Relaxed structures from a DFT study of perovskite CaTiO3; (001) film clamped to the lattice of SrVO3

They can include metastable forms, forms that only their symmetry keeps from distorting, and reference structures, such as a clean host or a free molecule. Many lattices were held, and may come from another functional. Learned potentials proposed many of the starting structures, and made any amorphous part.

A crystal, started in the perovskite structure (CaTiO3), loosely relaxed in PBEsol while clamped as a (001) film:
{"group": "Pmn2_1", "cell": {"a": 7.588, "b": 5.389, "c": 5.389}, "sites": [["Ca", "2a", 0, 0.2911, 0.4915], ["Ca", "2a", 0, 0.7891, 0.0066], ["O", "2a", 0, 0.2311, 0.9226], ["O", "2a", 0, 0.7306, 0.5809], ["O", "4b", 0.2083, 0.5401, 0.2126], ["O", "4b", 0.2087, 0.0403, 0.2925], ["Ti", "4b", 0.2492, 0.7512, 0.496]]}

A crystal, started in the perovskite structure (CaTiO3), relaxed in PBEsol while clamped as a (001) film:
{"group": "P2_1/m", "cell": {"a": 5.332, "b": 7.621, "c": 5.434, "beta": 90.12}, "sites": [["Ca", "2e", 0.0096, 0.25, 0.0441], ["Ca", "2e", 0.4907, 0.25, 0.5442], ["O", "2e", 0.0784, 0.75, 0.5204], ["O", "2e", 0.4216, 0.75, 0.0195], ["O", "4f", 0.2081, 0.0415, 0.7913], ["O", "4f", 0.2919, 0.0411, 0.2913], ["Ti", "2b", 0.5, 0, 0], ["Ti", "2c", 0, 0, 0.5]]}

A crystal, started in the perovskite structure (CaTiO3), relaxed in r2SCAN+rVV10 while clamped as a (001) film:
{"group": "P2_1/m", "cell": {"a": 5.346, "b": 7.637, "c": 5.435, "beta": 90.2}, "sites": [["Ca", "2e", 0.0089, 0.25, 0.0418], ["Ca", "2e", 0.4917, 0.25, 0.5419], ["O", "2e", 0.0764, 0.75, 0.5195], ["O", "2e", 0.4235, 0.75, 0.0181], ["O", "4f", 0.2084, 0.0405, 0.791], ["O", "4f", 0.2916, 0.0397, 0.291], ["Ti", "2b", 0.5, 0, 0], ["Ti", "2c", 0, 0, 0.5]]}

A crystal, started in the perovskite structure (CaTiO3), relaxed in LDA while clamped as a (001) film:
{"group": "P2_1/m", "cell": {"a": 5.275, "b": 7.552, "c": 5.389, "beta": 90.18}, "sites": [["Ca", "2e", 0.0106, 0.25, 0.0467], ["Ca", "2e", 0.49, 0.25, 0.5468], ["O", "2e", 0.0805, 0.75, 0.5215], ["O", "2e", 0.4194, 0.75, 0.0203], ["O", "4f", 0.2066, 0.0429, 0.7925], ["O", "4f", 0.2934, 0.0422, 0.2926], ["Ti", "2b", 0.5, 0, 0], ["Ti", "2c", 0, 0, 0.5]]}
